Relaxed structures: P-4m2 AlInAs2(100) [zincblende (110)] on I4/mmm Na4OI2(001)

5 cells of AlInAs2(100) on 6 of Na4OI2(001), with [02-1] along [2-10]; the film is strained by +4.7% and −0.6% in the plane and −1.7% along its normal. The learned potential PET-MAD placed the film on the substrate, for up to three pairs of terminations. DFT then relaxed up to 6 Å on each side of the interface, with the rest of the substrate held and the rest of the film rigid, and the same atoms of each slab alone.

The strained slab of P-4m2 AlInAs2(100) [zincblende (110)] alone (30 Al, 60 As and 30 In atoms), relaxed in r2SCAN+rVV10:
120
Lattice="4.6013 9.2026 0 -9.2026 9.2026 0 0 0 35.84" pbc="T T F"
As -3.588 4.165 6.534
As 0.094 6.005 6.535
As 3.775 7.846 6.536
As -6.348 9.686 6.534
As -2.668 11.526 6.535
In 0.387 0.82 7.195
In -2.375 6.343 7.196
In 1.307 8.181 7.197
In -5.136 11.864 7.196
In -1.456 13.704 7.196
As -0.562 2.715 8.703
Al -3.03 3.053 8.658
Al 0.65 4.894 8.658
As -3.323 8.238 8.703
Al -5.791 8.575 8.657
As 0.359 10.077 8.705
Al -2.11 10.416 8.659
As -6.084 13.76 8.703
As -2.402 15.6 8.703
Al -4.871 15.938 8.66
As -3.655 4.304 10.746
As 0.026 6.144 10.747
As 3.708 7.987 10.747
As -6.415 9.825 10.746
As -2.734 11.666 10.747
In 0.196 1.206 10.78
In -2.566 6.727 10.78
In 1.114 8.567 10.78
In -5.328 12.248 10.779
In -1.647 14.089 10.779
As -0.565 2.716 12.79
Al -3.034 3.055 12.79
Al 0.647 4.896 12.79
As -3.326 8.237 12.79
Al -5.795 8.577 12.79
As 0.355 10.078 12.79
Al -2.114 10.417 12.79
As -6.087 13.759 12.79
As -2.405 15.599 12.79
Al -4.875 15.939 12.79
In 0.187 1.214 14.825
As -3.669 4.33 14.824
As 0.012 6.17 14.824
In -2.573 6.735 14.825
As 3.693 8.011 14.824
In 1.108 8.576 14.825
As -6.429 9.851 14.824
As -2.748 11.692 14.824
In -5.334 12.257 14.825
In -1.653 14.097 14.825
As -0.565 2.716 16.86
Al -3.034 3.055 16.859
Al 0.647 4.896 16.859
As -3.326 8.237 16.86
Al -5.795 8.577 16.859
As 0.355 10.078 16.86
Al -2.114 10.417 16.859
As -6.087 13.759 16.86
As -2.405 15.599 16.86
Al -4.875 15.939 16.859
In 0.187 1.214 18.895
As -3.669 4.33 18.894
As 0.012 6.17 18.894
In -2.573 6.735 18.895
As 3.693 8.011 18.894
In 1.108 8.576 18.895
As -6.429 9.851 18.894
As -2.748 11.692 18.894
In -5.334 12.257 18.895
In -1.653 14.097 18.895
As -0.565 2.716 20.929
Al -3.034 3.055 20.929
Al 0.647 4.896 20.929
As -3.326 8.237 20.929
Al -5.795 8.577 20.929
As 0.355 10.078 20.929
Al -2.114 10.417 20.929
As -6.087 13.759 20.929
As -2.405 15.599 20.929
Al -4.875 15.939 20.929
In 0.187 1.214 22.964
As -3.669 4.33 22.963
As 0.012 6.17 22.963
In -2.573 6.735 22.964
As 3.693 8.011 22.963
In 1.108 8.576 22.964
As -6.429 9.851 22.963
As -2.748 11.692 22.963
In -5.334 12.257 22.964
In -1.653 14.097 22.964
As -0.551 2.699 25.021
Al -3.026 3.045 24.976
Al 0.656 4.886 24.976
As -3.312 8.22 25.021
Al -5.786 8.566 24.976
As 0.369 10.061 25.021
Al -2.105 10.407 24.976
As -6.073 13.742 25.021
As -2.392 15.582 25.021
Al -4.866 15.929 24.976
As -3.681 4.356 26.99
As 0.001 6.196 26.99
As 3.682 8.037 26.99
As -6.441 9.877 26.99
As -2.76 11.718 26.99
In 0.177 1.24 27.147
In -2.583 6.761 27.147
In 1.098 8.602 27.147
In -5.344 12.283 27.147
In -1.663 14.124 27.147
Al 0.826 4.545 28.581
Al -5.615 8.226 28.581
Al -1.934 10.066 28.581
Al 1.747 11.907 28.581
Al -4.695 15.588 28.581
As -0.518 2.629 29.306
As -3.279 8.151 29.306
As 0.402 9.991 29.306
As -6.039 13.672 29.306
As -2.358 15.513 29.306

The interface (30 Al, 60 As, 36 I, 30 In, 72 Na and 18 O atoms), relaxed in r2SCAN+rVV10:
246
Lattice="4.6013 9.2026 0 -9.2026 9.2026 0 0 0 60.48" pbc="T T F"
I -2.303 6.901 6.941
I 2.298 6.901 6.941
I -6.904 11.502 6.941
I -2.303 11.502 6.941
I 2.298 11.502 6.941
I -2.303 16.104 6.941
Na -4.6 4.6 7.138
Na 0.001 4.6 7.138
Na -9.201 9.201 7.138
Na -4.6 9.201 7.138
Na 0.001 9.201 7.138
Na -4.6 13.802 7.138
Na -0.006 2.302 9.368
O -4.597 4.604 9.373
Na -2.294 4.606 9.364
O 0.004 4.604 9.373
Na -4.607 6.904 9.368
Na -0.006 6.904 9.368
O -9.199 9.205 9.373
Na -6.895 9.208 9.364
O -4.597 9.205 9.373
Na -2.294 9.208 9.364
O 0.004 9.205 9.373
Na 2.307 9.208 9.364
Na -4.607 11.505 9.368
Na -0.006 11.505 9.368
Na -6.895 13.809 9.364
O -4.597 13.807 9.373
Na -2.294 13.809 9.364
Na -4.607 16.106 9.368
Na 0 0 11.619
Na -4.601 4.601 11.619
Na 0 4.601 11.619
Na -4.601 9.203 11.619
Na 0 9.203 11.619
Na -4.601 13.804 11.619
I -2.301 2.301 11.766
I -6.902 6.902 11.766
I -2.301 6.902 11.766
I 2.301 6.902 11.766
I -6.902 11.503 11.766
I -2.301 11.503 11.766
I 0 0 14.836
I -4.601 4.601 14.836
I 0 4.601 14.836
I -4.601 9.203 14.836
I 0 9.203 14.836
I -4.601 13.804 14.836
Na -2.301 2.301 14.983
Na -6.902 6.902 14.983
Na -2.301 6.902 14.983
Na 2.301 6.902 14.983
Na -6.902 11.503 14.983
Na -2.301 11.503 14.983
O -2.301 2.301 17.239
Na 0 2.301 17.239
Na -2.301 4.601 17.239
Na 2.301 4.601 17.239
O -6.902 6.902 17.239
Na -4.601 6.902 17.239
O -2.301 6.902 17.239
Na 0 6.902 17.239
O 2.301 6.902 17.239
Na -6.902 9.203 17.239
Na -2.301 9.203 17.239
Na 2.301 9.203 17.239
O -6.902 11.503 17.239
Na -4.601 11.503 17.239
O -2.301 11.503 17.239
Na 0 11.503 17.239
Na -2.301 13.804 17.239
Na -4.601 16.105 17.239
Na -2.301 2.301 19.495
Na -6.902 6.902 19.495
Na -2.301 6.902 19.495
Na 2.301 6.902 19.495
Na -6.902 11.503 19.495
Na -2.301 11.503 19.495
I 0 0 19.642
I -4.601 4.601 19.642
I 0 4.601 19.642
I -4.601 9.203 19.642
I 0 9.203 19.642
I -4.601 13.804 19.642
I -2.301 2.301 22.712
I -6.902 6.902 22.712
I -2.301 6.902 22.712
I 2.301 6.902 22.712
I -6.902 11.503 22.712
I -2.301 11.503 22.712
Na 0 0 22.86
Na -4.601 4.601 22.86
Na 0 4.601 22.86
Na -4.601 9.203 22.86
Na 0 9.203 22.86
Na -4.601 13.804 22.86
Na 0.002 2.295 25.125
O -4.588 4.592 25.096
Na -2.288 4.586 25.127
O 0.01 4.591 25.14
Na 2.29 4.619 25.111
Na -4.588 6.897 25.11
O -9.181 9.212 25.103
Na -6.884 9.193 25.125
O -4.59 9.206 25.138
Na -2.311 9.207 25.125
O -0.032 9.208 25.121
Na 2.294 9.212 25.112
Na 0.003 11.501 25.092
O -4.63 13.797 25.117
Na -2.309 13.801 25.105
Na -4.594 16.11 25.088
Na -0.016 6.904 25.154
Na -4.615 11.502 25.152
Na -9.166 9.185 27.341
Na 0.014 13.781 27.321
Na -0.002 4.547 27.41
I -6.838 6.852 27.372
I 2.309 6.996 27.431
Na -4.577 9.158 27.42
Na -0.04 9.261 27.382
Na -4.655 13.861 27.364
I 2.267 11.452 27.454
I -2.403 11.584 27.564
I -2.245 6.861 27.702
I -6.922 11.444 27.837
As -4.237 9.395 30.727
As -1.409 3.894 30.789
As 2.235 5.683 30.822
As -0.472 11.198 30.767
As -3.346 16.784 30.805
Al -2.851 11.311 31.41
Al -3.75 3.923 31.521
Al -6.583 9.52 31.452
Al -0.094 5.803 31.559
Al 3.537 7.622 31.559
In -0.74 2.489 32.943
In -3.532 8.007 32.895
In -2.614 15.366 32.935
In 0.167 9.874 32.98
As -3.686 12.946 33.049
In -6.274 13.517 32.974
As -4.624 5.601 33.07
As -0.946 7.477 33.106
As 2.734 9.303 33.122
As -7.373 11.125 33.108
As -4.244 9.458 35.041
As -1.49 3.947 35.06
Al -3.967 4.311 35.114
As 2.193 5.791 35.076
Al -0.289 6.144 35.119
Al 3.403 7.979 35.128
Al -6.72 9.81 35.121
As -0.577 11.326 35.082
Al -3.052 11.663 35.104
As -3.324 16.82 35.065
In -0.753 2.469 37.131
As -4.609 5.585 37.131
As -0.928 7.426 37.131
In -3.514 7.99 37.131
As 2.753 9.266 37.131
In 0.167 9.831 37.131
As -7.37 11.107 37.131
As -3.689 12.947 37.131
In -6.275 13.512 37.131
In -2.594 15.352 37.131
As -1.505 3.971 39.166
Al -3.975 4.311 39.166
As 2.176 5.811 39.166
Al -0.294 6.151 39.166
Al 3.387 7.992 39.166
As -4.266 9.492 39.166
Al -6.736 9.832 39.166
As -0.585 11.333 39.166
Al -3.055 11.673 39.166
As -3.346 16.854 39.166
In -0.753 2.469 41.201
As -4.609 5.585 41.2
As -0.928 7.426 41.2
In -3.514 7.99 41.201
As 2.753 9.266 41.2
In 0.167 9.831 41.201
As -7.37 11.107 41.2
As -3.689 12.947 41.2
In -6.275 13.512 41.201
In -2.594 15.352 41.201
As -1.505 3.971 43.236
Al -3.975 4.311 43.235
As 2.176 5.811 43.236
Al -0.294 6.151 43.235
Al 3.387 7.992 43.235
As -4.266 9.492 43.236
Al -6.736 9.832 43.235
As -0.585 11.333 43.236
Al -3.055 11.673 43.235
As -3.346 16.854 43.236
In -0.753 2.469 45.27
As -4.609 5.585 45.27
As -0.928 7.426 45.27
In -3.514 7.99 45.27
As 2.753 9.266 45.27
In 0.167 9.831 45.27
As -7.37 11.107 45.27
As -3.689 12.947 45.27
In -6.275 13.512 45.27
In -2.594 15.352 45.27
As -1.505 3.971 47.305
Al -3.975 4.311 47.305
As 2.176 5.811 47.305
Al -0.294 6.151 47.305
Al 3.387 7.992 47.305
As -4.266 9.492 47.305
Al -6.736 9.832 47.305
As -0.585 11.333 47.305
Al -3.055 11.673 47.305
As -3.346 16.854 47.305
In -0.746 2.46 49.315
As -4.594 5.558 49.348
As -0.913 7.399 49.348
In -3.507 7.982 49.315
As 2.768 9.239 49.348
In 0.175 9.822 49.315
As -7.355 11.08 49.348
As -3.674 12.921 49.348
In -6.267 13.504 49.315
In -2.586 15.344 49.315
As -1.502 3.97 51.391
Al -3.97 4.307 51.436
As 2.179 5.811 51.391
Al -0.289 6.148 51.436
Al 3.392 7.988 51.436
As -4.263 9.492 51.391
Al -6.731 9.829 51.436
As -0.581 11.332 51.391
Al -3.05 11.669 51.436
As -3.342 16.854 51.391
In -0.554 2.074 52.899
In -3.315 7.595 52.899
In 0.366 9.436 52.899
In -6.075 13.117 52.899
In -2.394 14.957 52.899
As -4.527 5.418 53.56
As -0.846 7.258 53.56
As 2.835 9.099 53.56
As -7.288 10.939 53.56
As -3.607 12.78 53.56

The strained slab of P-4m2 AlInAs2(100) [zincblende (110)] alone (30 Al, 60 As and 30 In atoms), relaxed in r2SCAN+rVV10:
120
Lattice="4.6013 9.2026 0 -9.2026 9.2026 0 0 0 35.84" pbc="T T F"
As -1.454 3.86 6.514
As 2.227 5.7 6.514
As -4.215 9.381 6.514
As -0.534 11.222 6.514
As -3.295 16.743 6.514
Al -3.789 3.927 7.268
Al -0.108 5.768 7.268
Al 3.573 7.608 7.268
Al -6.549 9.449 7.268
Al -2.868 11.289 7.268
In -0.764 2.478 8.681
In -3.525 7.999 8.681
In 0.157 9.84 8.681
In -6.285 13.521 8.681
In -2.604 15.361 8.681
As -4.625 5.598 8.841
As -0.944 7.439 8.841
As 2.737 9.279 8.841
As -7.386 11.12 8.84
As -3.705 12.96 8.841
As -1.491 3.933 10.808
As 2.19 5.773 10.808
As -4.252 9.454 10.808
As -0.571 11.295 10.808
As -3.331 16.817 10.808
Al -3.969 4.288 10.864
Al -0.287 6.128 10.864
Al 3.394 7.969 10.864
Al -6.729 9.809 10.864
Al -3.048 11.65 10.864
In -0.755 2.454 12.876
As -4.611 5.571 12.875
As -0.93 7.411 12.875
In -3.516 7.976 12.876
As 2.751 9.252 12.875
In 0.165 9.816 12.876
As -7.372 11.092 12.875
As -3.691 12.933 12.875
In -6.277 13.497 12.876
In -2.596 15.338 12.876
As -1.507 3.956 14.91
Al -3.977 4.296 14.91
As 2.174 5.797 14.91
Al -0.296 6.137 14.91
Al 3.385 7.977 14.91
As -4.268 9.478 14.91
Al -6.738 9.818 14.91
As -0.587 11.319 14.91
Al -3.057 11.658 14.91
As -3.348 16.84 14.91
In -0.755 2.454 16.945
As -4.611 5.571 16.944
As -0.93 7.411 16.944
In -3.516 7.976 16.945
As 2.751 9.252 16.944
In 0.165 9.816 16.945
As -7.372 11.092 16.944
As -3.691 12.933 16.944
In -6.277 13.497 16.945
In -2.596 15.338 16.945
As -1.507 3.956 18.98
Al -3.977 4.296 18.979
As 2.174 5.797 18.98
Al -0.296 6.137 18.979
Al 3.385 7.977 18.979
As -4.268 9.478 18.98
Al -6.738 9.818 18.979
As -0.587 11.319 18.98
Al -3.057 11.658 18.979
As -3.348 16.84 18.98
In -0.755 2.454 21.015
As -4.611 5.571 21.014
As -0.93 7.411 21.014
In -3.516 7.976 21.015
As 2.751 9.252 21.014
In 0.165 9.816 21.015
As -7.372 11.092 21.014
As -3.691 12.933 21.014
In -6.277 13.497 21.015
In -2.596 15.338 21.015
As -1.507 3.956 23.049
Al -3.977 4.296 23.049
As 2.174 5.797 23.049
Al -0.296 6.137 23.049
Al 3.385 7.977 23.049
As -4.268 9.478 23.049
Al -6.738 9.818 23.049
As -0.587 11.319 23.049
Al -3.057 11.658 23.049
As -3.348 16.84 23.049
In -0.748 2.446 25.059
As -4.596 5.544 25.092
As -0.915 7.385 25.092
In -3.509 7.968 25.059
As 2.766 9.225 25.092
In 0.172 9.808 25.059
As -7.357 11.066 25.092
As -3.676 12.906 25.092
In -6.269 13.489 25.059
In -2.588 15.33 25.059
As -1.504 3.956 27.136
As 2.177 5.796 27.136
As -4.264 9.477 27.136
As -0.584 11.318 27.136
As -3.344 16.84 27.136
Al -3.972 4.293 27.18
Al -0.291 6.133 27.18
Al 3.39 7.974 27.18
Al -6.733 9.814 27.18
Al -3.052 11.655 27.18
In -0.556 2.059 28.643
In -3.317 7.581 28.643
In 0.364 9.421 28.643
In -6.077 13.102 28.643
In -2.396 14.943 28.643
As -4.529 5.403 29.304
As -0.848 7.244 29.304
As 2.833 9.084 29.304
As -7.29 10.925 29.304
As -3.609 12.765 29.304
